Relaxed structures: P6/mmm LaCu2(0001) on Fm-3m Cu(100)

5 cells of LaCu2(0001) on 12 of Cu(100), with [1-100] along [001]; the film is strained by +0.0% and −3.8% in the plane and +3.3% along its normal. The learned potential PET-MAD placed the film on the substrate, for up to three pairs of terminations. DFT then relaxed up to 6 Å on each side of the interface, with the rest of the substrate held and the rest of the film rigid, and the same atoms of each slab alone.

The interface (114 Cu and 15 La atoms), relaxed in r2SCAN+rVV10:
129
Lattice="5.0479 5.0479 0 -10.0957 5.0479 0 0 0 35.84" pbc="T T F"
Cu -2.524 2.523 6.968
Cu 0 2.523 6.968
Cu 2.524 2.523 6.968
Cu -7.572 5.047 6.968
Cu -5.048 5.047 6.968
Cu -2.524 5.047 6.968
Cu 0 5.047 6.968
Cu 2.524 5.047 6.968
Cu 5.048 5.047 6.968
Cu -5.048 7.57 6.968
Cu -2.524 7.57 6.968
Cu 0 7.57 6.968
Cu -1.263 1.261 8.686
Cu 1.261 1.261 8.686
Cu -6.311 3.784 8.686
Cu -3.787 3.785 8.686
Cu -1.263 3.784 8.686
Cu 1.261 3.784 8.686
Cu 3.785 3.785 8.686
Cu -6.311 6.308 8.686
Cu -3.787 6.308 8.686
Cu -1.263 6.308 8.686
Cu 1.261 6.308 8.686
Cu -3.787 8.832 8.686
Cu 0.001 0.001 10.463
Cu -5.047 2.525 10.463
Cu -2.523 2.525 10.463
Cu 0.001 2.525 10.463
Cu 2.525 2.525 10.463
Cu -7.571 5.049 10.463
Cu -5.047 5.049 10.463
Cu -2.523 5.049 10.463
Cu 0.001 5.049 10.463
Cu 2.525 5.049 10.463
Cu -5.047 7.573 10.463
Cu -2.523 7.573 10.463
Cu -1.262 1.262 12.217
Cu 1.262 1.262 12.217
Cu -6.31 3.786 12.217
Cu -3.786 3.786 12.217
Cu -1.262 3.786 12.217
Cu 1.262 3.786 12.217
Cu 3.786 3.786 12.217
Cu -6.31 6.31 12.217
Cu -3.786 6.31 12.217
Cu -1.262 6.31 12.217
Cu 1.262 6.31 12.217
Cu -3.786 8.834 12.217
Cu -2.527 2.528 13.993
Cu 0.001 2.539 13.98
Cu -7.555 5.049 13.981
Cu -5.044 5.038 13.994
Cu -2.532 5.047 14
Cu 2.513 5.047 13.982
Cu -10.086 5.056 13.979
Cu -0.01 5.05 13.993
Cu -7.571 7.571 13.972
Cu -5.047 7.559 13.984
Cu -2.521 7.568 13.994
Cu 0 7.563 14.001
Cu -1.244 1.275 15.719
Cu 3.771 3.77 15.703
Cu -8.792 6.347 15.732
Cu -3.772 8.848 15.724
Cu -6.299 3.796 15.775
Cu -3.789 3.766 15.772
Cu -1.252 3.794 15.776
Cu 1.244 3.781 15.776
Cu -6.311 6.292 15.782
Cu -3.817 6.308 15.776
Cu -1.283 6.302 15.772
Cu 1.261 6.276 15.772
Cu 0.067 0.071 17.373
Cu -2.474 2.433 17.485
Cu -2.575 5.011 17.512
Cu 2.611 4.954 17.479
Cu -0.024 7.522 17.501
Cu -2.606 7.613 17.485
Cu -5.141 7.669 17.49
Cu -0.018 2.54 17.588
Cu -7.553 5.021 17.592
Cu -4.984 5.056 17.608
Cu 0.005 5.106 17.61
Cu -7.585 7.555 17.584
Cu -3.708 3.235 19.316
Cu -6.15 3.704 19.271
Cu 1.227 3.834 19.305
Cu -1.334 3.918 19.273
Cu -8.835 6.303 19.299
Cu -6.258 6.262 19.305
Cu -1.761 6.377 19.301
Cu 2.474 6.052 19.514
Cu -4.015 7.446 19.507
Cu -5.579 9.514 19.49
La -3.894 5.191 21.324
La 0.182 6.168 21.316
La -0.779 2.1 21.434
La -7.973 4.235 21.415
La -6.962 8.155 21.487
Cu -3.217 2.809 23.336
Cu -5.547 3.49 23.336
Cu -1.526 4.521 23.34
Cu -2.205 6.845 23.331
Cu 0.802 3.824 23.395
Cu 2.507 5.526 23.363
Cu -6.239 5.813 23.389
Cu -8.588 6.523 23.44
Cu -4.54 7.523 23.36
Cu -5.249 9.859 23.397
La -0.856 2.14 25.323
La -7.923 4.159 25.323
La -3.884 5.168 25.323
La 0.154 6.178 25.323
La -6.913 8.197 25.323
Cu -3.211 2.807 27.345
Cu -5.549 3.497 27.345
Cu 0.827 3.817 27.345
Cu -1.511 4.507 27.345
Cu 2.528 5.516 27.345
Cu -6.24 5.836 27.345
Cu -8.578 6.526 27.345
Cu -2.201 6.845 27.345
Cu -4.539 7.535 27.345
Cu -5.23 9.874 27.345
La -0.847 2.141 29.042
La -7.914 4.16 29.042
La -3.875 5.169 29.042
La 0.163 6.179 29.042
La -6.904 8.198 29.042

The strained slab of P6/mmm LaCu2(0001) alone (30 Cu and 15 La atoms), relaxed in r2SCAN+rVV10:
45
Lattice="5.0479 5.0479 0 -10.0957 5.0479 0 0 0 23.04" pbc="T T F"
Cu -3.235 2.799 6.717
Cu -5.562 3.503 6.717
Cu 0.805 3.809 6.717
Cu -1.523 4.511 6.717
Cu 2.515 5.522 6.716
Cu -6.263 5.828 6.717
Cu -8.591 6.531 6.717
Cu -2.224 6.837 6.717
Cu -4.552 7.54 6.716
Cu -5.253 9.866 6.716
La -0.864 2.141 8.585
La -7.932 4.16 8.585
La -3.893 5.169 8.586
La 0.146 6.179 8.586
La -6.921 8.198 8.585
Cu -3.231 2.8 10.577
Cu -5.565 3.496 10.577
Cu 0.808 3.81 10.576
Cu -1.527 4.505 10.577
Cu 2.512 5.514 10.577
Cu -6.26 5.829 10.576
Cu -8.594 6.524 10.576
Cu -2.221 6.839 10.577
Cu -4.556 7.534 10.577
Cu -5.25 9.868 10.577
La -0.864 2.137 12.544
La -7.931 4.156 12.544
La -3.892 5.165 12.544
La 0.146 6.175 12.544
La -6.921 8.194 12.544
Cu -3.219 2.804 14.567
Cu -5.557 3.494 14.566
Cu 0.819 3.814 14.567
Cu -1.519 4.504 14.566
Cu 2.52 5.513 14.566
Cu -6.248 5.833 14.567
Cu -8.586 6.523 14.566
Cu -2.209 6.842 14.567
Cu -4.547 7.532 14.566
Cu -5.238 9.871 14.567
La -0.855 2.138 16.263
La -7.922 4.157 16.263
La -3.883 5.166 16.263
La 0.155 6.176 16.263
La -6.912 8.195 16.263

The interface (114 Cu and 15 La atoms), relaxed in r2SCAN+rVV10:
129
Lattice="5.0479 5.0479 0 -10.0957 5.0479 0 0 0 35.84" pbc="T T F"
Cu -2.524 2.523 6.636
Cu 0 2.523 6.636
Cu 2.524 2.523 6.636
Cu -7.572 5.047 6.636
Cu -5.048 5.047 6.636
Cu -2.524 5.047 6.636
Cu 0 5.047 6.636
Cu 2.524 5.047 6.636
Cu 5.048 5.047 6.636
Cu -5.048 7.57 6.636
Cu -2.524 7.57 6.636
Cu 0 7.57 6.636
Cu -1.263 1.261 8.354
Cu 1.261 1.261 8.354
Cu -6.311 3.784 8.354
Cu -3.787 3.785 8.354
Cu -1.263 3.784 8.354
Cu 1.261 3.784 8.354
Cu 3.785 3.785 8.354
Cu -6.311 6.308 8.354
Cu -3.787 6.308 8.354
Cu -1.263 6.308 8.354
Cu 1.261 6.308 8.354
Cu -3.787 8.832 8.354
Cu 0.001 0.001 10.132
Cu -5.047 2.525 10.132
Cu -2.523 2.525 10.132
Cu 0.001 2.525 10.132
Cu 2.525 2.525 10.132
Cu -7.571 5.049 10.132
Cu -5.047 5.049 10.132
Cu -2.523 5.049 10.132
Cu 0.001 5.049 10.132
Cu 2.525 5.049 10.132
Cu -5.047 7.573 10.132
Cu -2.523 7.573 10.132
Cu -1.262 1.262 11.886
Cu 1.262 1.262 11.886
Cu -6.31 3.786 11.886
Cu -3.786 3.786 11.886
Cu -1.262 3.786 11.886
Cu 1.262 3.786 11.886
Cu 3.786 3.786 11.886
Cu -6.31 6.31 11.886
Cu -3.786 6.31 11.886
Cu -1.262 6.31 11.886
Cu 1.262 6.31 11.886
Cu -3.786 8.834 11.886
Cu -5.035 2.536 13.661
Cu -2.521 2.52 13.669
Cu 0.001 2.526 13.662
Cu 2.52 2.527 13.669
Cu -5.049 5.047 13.669
Cu -2.535 5.036 13.662
Cu 2.523 5.047 13.662
Cu -7.56 5.062 13.662
Cu -0.003 5.051 13.667
Cu -5.061 7.559 13.661
Cu -2.524 7.572 13.666
Cu -5.045 10.094 13.667
Cu -1.252 1.251 15.42
Cu 1.283 1.285 15.443
Cu -6.269 3.824 15.441
Cu -1.281 3.767 15.441
Cu 1.252 3.8 15.429
Cu 3.763 3.764 15.441
Cu -3.828 6.27 15.436
Cu -1.263 6.316 15.372
Cu 1.281 6.326 15.444
Cu -3.781 8.832 15.369
Cu -3.779 3.775 15.483
Cu -6.319 6.317 15.488
Cu -2.527 7.571 17.004
Cu -0.044 5.084 17.086
Cu -5.014 10.061 17.068
Cu -2.475 2.476 17.222
Cu -0.001 2.527 17.242
Cu 2.477 2.568 17.238
Cu -7.597 5.017 17.248
Cu 2.531 5.049 17.247
Cu -2.505 5.083 17.232
Cu -5.009 7.597 17.238
Cu -5.047 5.043 17.303
Cu -0.029 7.551 17.252
La -0.465 0.536 19.702
La -3.485 3.562 19.7
La 0.606 4.528 19.702
La -6.481 6.554 19.7
La -2.449 7.583 19.707
Cu 1.24 2.191 21.616
Cu -1.096 2.889 21.616
Cu 2.943 3.895 21.623
Cu -5.827 4.213 21.624
Cu -8.165 4.907 21.604
Cu -1.785 5.222 21.606
Cu -4.122 5.918 21.624
Cu 2.25 6.234 21.619
Cu -0.085 6.925 21.609
Cu -4.817 8.253 21.606
La -0.428 0.529 23.579
La -3.457 3.558 23.579
La 0.58 4.567 23.579
La -6.486 6.586 23.579
La -2.448 7.596 23.578
Cu 1.248 2.203 25.556
Cu -1.086 2.897 25.558
Cu 2.952 3.906 25.558
Cu -5.819 4.222 25.556
Cu -8.153 4.916 25.558
Cu -1.78 5.231 25.556
Cu -4.115 5.925 25.558
Cu 2.258 6.241 25.556
Cu -0.077 6.935 25.558
Cu -4.809 8.26 25.556
La -0.416 0.532 27.537
La -3.445 3.56 27.537
La 0.593 4.57 27.537
La -6.474 6.589 27.537
La -2.436 7.599 27.537
Cu 1.252 2.205 29.374
Cu -1.078 2.903 29.372
Cu 2.961 3.912 29.372
Cu -5.815 4.224 29.374
Cu -8.145 4.922 29.372
Cu -1.776 5.234 29.374
Cu -4.106 5.932 29.372
Cu 2.262 6.244 29.374
Cu -0.068 6.941 29.372
Cu -4.805 8.263 29.374

The strained slab of P6/mmm LaCu2(0001) alone (30 Cu and 15 La atoms), relaxed in r2SCAN+rVV10:
45
Lattice="5.0479 5.0479 0 -10.0957 5.0479 0 0 0 23.04" pbc="T T F"
La -0.431 0.527 6.755
La -3.461 3.557 6.755
La 0.577 4.566 6.754
La -6.489 6.585 6.755
La -2.451 7.595 6.755
Cu 1.242 2.202 8.481
Cu -1.097 2.895 8.48
Cu 2.941 3.904 8.48
Cu -5.825 4.221 8.482
Cu -8.164 4.914 8.481
Cu -1.786 5.23 8.482
Cu -4.126 5.923 8.481
Cu 2.252 6.24 8.481
Cu -0.087 6.933 8.481
Cu -4.815 8.259 8.482
La -0.433 0.531 10.449
La -3.462 3.56 10.449
La 0.577 4.57 10.448
La -6.491 6.589 10.449
La -2.452 7.598 10.449
Cu 1.242 2.207 12.443
Cu -1.093 2.901 12.445
Cu 2.946 3.91 12.445
Cu -5.825 4.226 12.443
Cu -8.16 4.92 12.445
Cu -1.787 5.235 12.443
Cu -4.121 5.929 12.445
Cu 2.252 6.245 12.443
Cu -0.083 6.939 12.445
Cu -4.816 8.264 12.443
La -0.423 0.536 14.424
La -3.452 3.564 14.424
La 0.587 4.574 14.424
La -6.48 6.593 14.424
La -2.442 7.603 14.424
Cu 1.246 2.209 16.261
Cu -1.084 2.907 16.259
Cu 2.954 3.916 16.259
Cu -5.821 4.229 16.261
Cu -8.151 4.926 16.259
Cu -1.783 5.238 16.261
Cu -4.113 5.936 16.259
Cu 2.256 6.248 16.261
Cu -0.075 6.945 16.259
Cu -4.811 8.267 16.261
